Relaxed structures from a DFT study of these cases:
- tricarbonyl(trimethylenemethane)ruthenium adsorbed on a full inhibitor layer of (dimethylamino)trimethylsilane (bound by SiMe3(NMe2) + H* → SiC3H9* + C2H7N; 2.7 per nm²) on amorphous WO3 with 4.1 OH per nm² (a model of tungsten's native oxide)
- the reaction O-H* + Ru(tmm)(CO)3 → O-Ru(CO)3(tmm·H)* (Ru(tmm)(CO)3 = tricarbonyl(trimethylenemethane)ruthenium) at a full inhibitor layer of (dimethylamino)trimethylsilane (bound by SiMe3(NMe2) + H* → SiC3H9* + C2H7N; 2.7 per nm²) on amorphous WO3 with 4.1 OH per nm² (a model of tungsten's native oxide)
- tricarbonyl(trimethylenemethane)ruthenium adsorbed on a full inhibitor layer of (dimethylamino)trimethylsilane (bound by SiMe3(NMe2) + H* → SiC3H9* + C2H7N; 2.7 per nm²), less one molecule per cell, on amorphous WO3 with 4.1 OH per nm² (a model of tungsten's native oxide)
- the reaction Ru(tmm)(CO)3 → Ru(tmm)(CO)2* + CO (Ru(tmm)(CO)3 = tricarbonyl(trimethylenemethane)ruthenium) at a full inhibitor layer of (dimethylamino)trimethylsilane (bound by SiMe3(NMe2) + H* → SiC3H9* + C2H7N; 2.7 per nm²), less one molecule per cell, on amorphous WO3 with 4.1 OH per nm² (a model of tungsten's native oxide)
- the reaction O-H* + Ru(tmm)(CO)3 → O-Ru(CO)3(tmm·H)* (Ru(tmm)(CO)3 = tricarbonyl(trimethylenemethane)ruthenium) at a full inhibitor layer of (dimethylamino)trimethylsilane (bound by SiMe3(NMe2) + H* → SiC3H9* + C2H7N; 2.7 per nm²), less one molecule per cell, on amorphous WO3 with 4.1 OH per nm² (a model of tungsten's native oxide)

They can include metastable forms and reference structures, such as a clean host or a free molecule. Learned potentials proposed many of the starting structures, and made any amorphous part.

A slab (C9H30O75Si3W24), relaxed in r2SCAN+rVV10 with the first 41 atoms held:
141
Lattice="13 0 0 -6.5 11.2583 0 0 0 27.5" pbc="T T F"
O 9.265 6.312 6
O 4.03 7.802 6.834
O 5.083 1.396 6.901
O 6.802 7.093 6.995
W 8.525 6.497 7.505
O 9.619 2.319 7.848
W 5.19 7.299 7.954
O -4.59 11.031 8.09
O 8.461 4.839 8.161
O -3.351 7.589 8.39
W 5.209 1.922 8.495
O -0.436 8.037 8.541
O 4.078 3.421 8.591
O 6.772 2.964 8.651
O 0 2.267 8.779
O 4.562 5.848 8.786
O 1.914 5.646 9.039
W 8.707 3.062 9.056
O 5.324 8.605 9.173
O 6.236 0.538 9.312
O -2.498 9.727 9.434
O 3.776 1.086 9.534
O 7.17 6.813 9.628
W -1.751 8.041 9.59
W 3.143 4.679 9.686
W -3.952 10.958 9.659
O -5.116 9.355 10.006
O -2.032 6.262 10.066
O 8.383 1.628 10.191
O 9.856 3.882 10.182
O 2.038 3.284 10.321
W 0.402 2.379 10.407
O 1.269 0.734 10.642
W 6.707 8.163 10.662
O -0.513 4.042 10.75
W 7.045 0.512 11.014
O 11.819 1.503 11.228
O 2.555 7.682 11.188
O 1.342 10.29 11.179
O 3.686 5.254 11.291
O -0.996 8.367 11.286
O 5.699 9.82 11.346
W -1.937 4.934 11.453
O 5.268 7.285 11.632
O 5.365 0.196 11.744
O -3.505 10.388 11.784
O 9.235 5.734 11.986
O 7.734 7.872 12.196
W 5.127 11.24 12.225
O -1.007 6.108 12.438
W 3.581 7.045 12.367
O 7.258 1.654 12.514
O 3.216 1.668 12.668
O 3.474 10.991 12.711
O 10.616 3.758 12.796
O 0.631 2.84 12.896
W 3.882 0.13 12.954
W -0.712 8.159 13.169
W 8.762 6.784 13.348
O -2.723 7.715 13.372
O 1.006 8.651 13.365
O 2.378 6.007 13.492
O 3.597 8.448 13.572
O 12.603 0.027 13.686
O -1.355 9.702 13.661
O 7.245 5.858 14.017
O 4.654 5.863 14.116
O 5.299 0.935 14.239
W 6.803 1.88 14.339
O 6.107 3.485 14.304
O 8.628 2.871 14.417
O 1.42 11.247 14.416
W 2.399 9.766 14.451
W 0.718 3.26 14.574
O 9.696 5.477 14.574
O -3.683 10.87 14.554
W 10.16 3.696 14.736
O 10.92 1.819 14.812
O 2.605 3.498 14.764
O -0.903 4.088 14.819
O -0.613 7.139 14.816
O 8.212 8.158 14.849
H -1.399 6.578 14.924
W 3.106 5.3 15.111
O 3.971 10.476 15.339
W 6.12 5.425 15.439
H 0.51 5.839 15.385
O 0.43 1.791 15.542
O 1.115 5.075 15.551
W -4.657 9.758 15.615
W 11.77 0.486 15.713
O 1.825 9.016 15.861
O 4.495 4.581 16.135
O 6.71 10.434 16.075
O 7.047 1.778 16.217
O 2.935 6.651 16.325
O 6.123 6.883 16.314
H -0.469 10.089 16.35
H 7.293 3.48 16.55
O 10.109 3.755 16.578
O 7.219 4.461 16.592
H -1.859 11.146 16.614
H -1.931 6.768 17.032
O -3.811 9.532 17.071
C -0.95 10.753 17.072
O 11.432 0.89 17.329
H -3.666 6.587 17.324
H 3.828 9.271 17.55
Si 6.668 0.874 17.588
H -0.051 4.321 17.663
C -2.674 6.358 17.72
H 2.091 10.621 17.767
H 0.692 8.337 17.899
H -1.256 10.152 17.932
Si -2.494 4.532 18.018
Si 2.819 7.055 17.975
H 0.397 6.604 18.058
H 4.924 2.508 18.195
H 5.015 8.133 18.184
C 8.258 0.248 18.31
H 9.058 0.988 18.251
C 3.98 8.468 18.27
C -0.758 4.016 18.438
C 1.043 7.424 18.376
H -0.702 2.931 18.544
C 5.786 2.073 18.708
H 2.716 4.678 18.701
H 4.386 5.254 18.671
H -2.565 6.904 18.661
C 3.36 5.537 18.909
H 6.435 2.892 19.024
H 8.29 4.282 19.049
C 9.302 3.968 19.311
H 3.828 8.881 19.271
H 9.313 2.885 19.436
H -0.438 4.473 19.378
H 1.631 11.226 19.36
H 0.93 7.527 19.46
H 5.425 1.567 19.607
H 3.305 5.736 19.983
H 9.554 4.418 20.276

A slab (C16H36O78RuSi3W24), relaxed in r2SCAN+rVV10 with the first 41 atoms held:
158
Lattice="13 0 0 -6.5 11.2583 0 0 0 30" pbc="T T F"
O 9.265 6.312 6
O 4.03 7.802 6.834
O 5.083 1.396 6.901
O 6.802 7.093 6.995
W 8.525 6.497 7.505
O 9.619 2.319 7.848
W 5.19 7.299 7.954
O -4.59 11.031 8.09
O 8.461 4.839 8.161
O -3.351 7.589 8.39
W 5.209 1.922 8.495
O -0.436 8.037 8.541
O 4.078 3.421 8.591
O 6.772 2.964 8.651
O 0 2.267 8.779
O 4.562 5.848 8.786
O 1.914 5.646 9.039
W 8.707 3.062 9.056
O 5.324 8.605 9.173
O 6.236 0.538 9.312
O -2.498 9.727 9.434
O 3.776 1.086 9.534
O 7.17 6.813 9.628
W -1.751 8.041 9.59
W 3.143 4.679 9.686
W -3.952 10.958 9.659
O -5.116 9.355 10.006
O -2.032 6.262 10.066
O 8.383 1.628 10.191
O 9.856 3.882 10.182
O 2.038 3.284 10.321
W 0.402 2.379 10.408
O 1.269 0.734 10.642
W 6.707 8.163 10.662
O -0.513 4.042 10.75
W 7.045 0.512 11.014
O 11.819 1.503 11.228
O 2.555 7.682 11.188
O 1.342 10.29 11.179
O 3.686 5.254 11.291
O -0.996 8.367 11.286
O 5.688 9.814 11.33
W -1.939 4.932 11.452
O 5.275 7.277 11.628
O 5.361 0.203 11.742
O -3.5 10.371 11.785
O 9.239 5.756 12.005
O 7.734 7.893 12.212
W 5.114 11.233 12.209
O -1.006 6.107 12.438
W 3.584 7.045 12.366
O 7.261 1.65 12.513
O 3.185 1.624 12.724
O 3.463 10.99 12.701
O 10.613 3.755 12.786
O 0.635 2.863 12.852
W 3.892 0.095 12.966
W -0.696 8.146 13.164
W 8.767 6.812 13.361
O -2.711 7.732 13.391
O 1.027 8.625 13.352
O 2.386 6.005 13.487
O 3.614 8.448 13.566
O 12.593 0.023 13.666
O -1.304 9.703 13.652
O 4.659 5.868 14.126
O 7.251 5.906 14.051
O 5.304 0.941 14.244
W 6.805 1.889 14.339
O 6.117 3.497 14.305
O 8.627 2.878 14.394
W 2.393 9.75 14.445
O 1.418 11.233 14.415
W 0.716 3.266 14.534
O 9.7 5.475 14.579
O -3.587 10.776 14.589
O 2.603 3.488 14.749
W 10.153 3.698 14.733
O 10.904 1.803 14.81
O -0.909 4.074 14.802
O -0.598 7.132 14.813
H -1.393 6.586 14.933
O -4.727 8.203 14.916
W 3.106 5.288 15.109
O 3.969 10.456 15.335
H 0.507 5.832 15.366
O 0.423 1.78 15.474
O 1.109 5.062 15.522
W 6.114 5.438 15.457
W 11.773 0.466 15.672
W -4.59 9.771 15.736
O 1.824 8.994 15.852
O 6.727 10.387 16.011
O 4.496 4.57 16.134
O 7.074 1.787 16.209
O 2.907 6.617 16.334
O 6.101 6.889 16.347
H -0.378 10.053 16.414
H 7.305 3.492 16.557
O 10.105 3.714 16.573
O 7.224 4.473 16.597
H -1.75 11.144 16.57
C 2.393 0.969 17.013
H -1.818 6.714 16.971
H -3.572 6.534 17.142
C -0.875 10.752 17.09
O 11.509 0.85 17.309
O -3.833 9.413 17.254
O 2.701 1.977 17.408
Si 6.762 0.867 17.594
H -0.032 4.184 17.64
C -2.609 6.323 17.613
H 3.833 9.1 17.627
H 2.272 10.702 17.599
H 0.583 8.247 17.805
Si -2.465 4.515 17.995
H 0.265 6.516 17.969
Si 2.688 6.944 17.998
H -1.229 10.195 17.961
C 8.375 0.228 18.243
H 9.132 1.011 18.316
H 5.083 2.529 18.343
C 0.904 7.334 18.305
C -0.749 3.949 18.43
H 4.881 7.918 18.411
C 3.866 8.315 18.383
H 6.316 9.768 18.369
H -2.577 6.9 18.538
H 7.281 7.45 18.547
H -0.74 2.869 18.591
H 2.545 4.529 18.6
H 4.205 5.118 18.733
C 5.974 2.067 18.773
C 3.159 5.384 18.895
H 6.668 2.866 19.041
H 8.321 4.413 19.057
H 1.737 11.055 19.239
C 9.317 4.048 19.313
H -0.405 4.438 19.345
C 6.74 9.974 19.343
H 0.737 7.451 19.379
H 3.65 8.768 19.353
H 9.267 2.97 19.473
C 7.654 7.726 19.528
Ru -4.048 9.579 19.454
H 5.675 1.567 19.697
H 6.428 10.902 19.807
C 2.928 0.084 19.88
H 3.013 5.532 19.969
C -2.412 8.858 20.043
H 8.055 6.926 20.138
C 7.14 8.887 20.172
O 3.119 1.131 20.326
H 9.613 4.51 20.259
O -1.472 8.434 20.561
C -5.084 9.298 21.32
H -5.356 10.218 21.825
H -4.655 8.532 21.955

A slab (C15H36O77RuSi3W24), relaxed in r2SCAN+rVV10 with the first 41 atoms held:
156
Lattice="13 0 0 -6.5 11.2583 0 0 0 30" pbc="T T F"
O 9.265 6.312 6
O 4.03 7.802 6.834
O 5.083 1.396 6.901
O 6.802 7.093 6.995
W 8.525 6.497 7.505
O 9.619 2.319 7.848
W 5.19 7.299 7.954
O -4.59 11.031 8.09
O 8.461 4.839 8.161
O -3.351 7.589 8.39
W 5.209 1.922 8.495
O -0.436 8.037 8.541
O 4.078 3.421 8.591
O 6.772 2.964 8.651
O 0 2.267 8.779
O 4.562 5.848 8.786
O 1.914 5.646 9.039
W 8.707 3.062 9.056
O 5.324 8.605 9.173
O 6.236 0.538 9.312
O -2.498 9.727 9.434
O 3.776 1.086 9.534
O 7.17 6.813 9.628
W -1.751 8.041 9.59
W 3.143 4.679 9.686
W -3.952 10.958 9.659
O -5.116 9.355 10.006
O -2.032 6.262 10.066
O 8.383 1.628 10.191
O 9.856 3.882 10.182
O 2.038 3.284 10.321
W 0.402 2.379 10.408
O 1.269 0.734 10.642
W 6.707 8.163 10.662
O -0.513 4.042 10.75
W 7.045 0.512 11.014
O 11.819 1.503 11.228
O 2.555 7.682 11.188
O 1.342 10.29 11.179
O 3.686 5.254 11.291
O -0.996 8.367 11.286
O 5.694 9.813 11.34
W -1.938 4.93 11.454
O 5.27 7.279 11.627
O 5.362 0.197 11.742
O -3.505 10.386 11.79
O 9.226 5.729 11.985
O 7.725 7.883 12.212
W 5.112 11.237 12.21
O -1.008 6.106 12.437
W 3.583 7.046 12.368
O 7.258 1.654 12.511
O 3.206 1.659 12.679
O 3.459 10.998 12.7
O 10.62 3.757 12.795
O 0.635 2.838 12.887
W 3.888 0.127 12.957
W -0.714 8.157 13.165
W 8.765 6.786 13.344
O -2.725 7.726 13.343
O 1.007 8.644 13.359
O 2.382 6.007 13.49
O 3.603 8.454 13.562
O 12.582 0.047 13.67
O -1.347 9.704 13.663
O 7.247 5.883 14.04
O 4.653 5.881 14.132
O 5.301 0.948 14.232
W 6.803 1.898 14.337
O 6.106 3.501 14.302
O 8.625 2.89 14.402
W 2.392 9.761 14.443
O 1.417 11.245 14.416
W 0.722 3.244 14.569
O 9.712 5.488 14.567
O -3.666 10.856 14.575
W 10.156 3.706 14.745
O 10.895 1.818 14.845
O 2.607 3.491 14.764
O -0.907 4.059 14.822
O -0.629 7.134 14.809
H -1.414 6.57 14.908
O 8.291 8.136 14.916
W 3.099 5.296 15.114
O 3.968 10.466 15.332
H 0.495 5.819 15.369
O 0.432 1.768 15.527
O 1.103 5.057 15.529
W 6.114 5.448 15.458
W -4.633 9.753 15.643
W 11.764 0.477 15.697
O 1.826 9.005 15.85
O 6.712 10.387 15.988
O 4.494 4.593 16.142
H -0.446 10.188 16.099
O 7.059 1.793 16.21
O 2.882 6.626 16.335
O 6.123 6.904 16.341
H 7.278 3.487 16.565
O 10.082 3.774 16.581
O 7.209 4.471 16.599
H -1.847 11.143 16.596
C -0.898 10.725 16.935
H -1.953 6.78 16.956
H -3.691 6.606 17.233
O -3.866 9.607 17.182
O 11.479 0.835 17.334
Si 6.71 0.815 17.549
H 2.275 10.726 17.552
H -0.1 4.289 17.677
C -2.703 6.398 17.652
H 3.823 9.066 17.709
H -1.118 10.001 17.72
H 0.596 8.341 17.812
H 0.18 6.626 17.87
Si -2.537 4.582 18.016
Si 2.623 6.929 17.999
C 8.307 0.175 18.237
H 4.983 2.425 18.288
C 0.849 7.388 18.273
H 9.026 0.973 18.432
C 3.837 8.253 18.436
H 6.296 9.553 18.401
C -0.817 4.039 18.462
H 2.388 4.505 18.542
H 4.843 7.83 18.451
H -0.789 2.958 18.614
H -2.611 6.985 18.57
C 5.856 1.953 18.745
H 4.06 5.039 18.721
C 3.02 5.334 18.869
H 8.229 4.408 19.032
H 7.648 7.552 18.987
O 2.464 1.839 19.122
H 6.527 2.742 19.092
C 2.527 0.688 19.152
H 1.619 10.906 19.177
C 9.231 4.074 19.305
H 0.653 7.459 19.347
C 6.692 10.04 19.283
Ru -4.067 10.074 19.319
H -0.48 4.524 19.382
H 3.629 8.677 19.421
H 9.214 2.993 19.453
H 5.515 1.399 19.623
H 6.224 10.978 19.556
H 2.858 5.457 19.944
C 8.01 8.086 19.861
C -2.308 9.766 19.919
H 9.492 4.534 20.262
C 7.31 9.249 20.294
O -1.283 9.592 20.419
H 8.564 7.504 20.588
C -4.971 10.031 21.274
H -5.398 10.974 21.593
H -4.388 9.509 22.023
